Relaxed point defects in HfAs2 (Pnma)

Each is one defect in a periodic cell, named by the atoms that it adds and removes. Nearby atoms may have rearranged, and its site needn't be the most stable one. Unless it was free, the lattice is the bulk crystal's, which may come from another functional.

One interstitial H atom (As16HHf8), relaxed in r2SCAN with the lattice free:
25
Lattice="0 7.3726 0 6.8321 -18.4315 0.0314 -0.0417 18.4315 -9.046" pbc="T T T"
As 0.796 19.368 -8.66
As 0.82 15.681 -8.622
As 2.847 10.158 -7.691
As 2.847 13.832 -7.691
Hf 4.954 8.309 -7.546
Hf 5.06 4.622 -7.412
Hf 1.568 8.309 -5.972
Hf 1.55 11.995 -5.979
As 6.29 -4.612 -5.799
As 6.29 -0.888 -5.799
As 4.226 0.936 -4.889
As 4.21 4.622 -4.854
As 2.58 2.788 -4.134
As 2.58 6.457 -4.134
As 0.528 8.309 -3.195
As 0.521 11.995 -3.189
Hf 5.274 -4.572 -3.031
Hf 5.274 -0.929 -3.031
As 3.787 -6.437 -1.642
Hf 1.809 -0.94 -1.492
Hf 1.809 2.812 -1.492
As 3.959 -2.75 -1.305
As 6.049 -11.971 -0.338
As 6.049 -8.274 -0.338
H 4.175 -6.437 -0.134
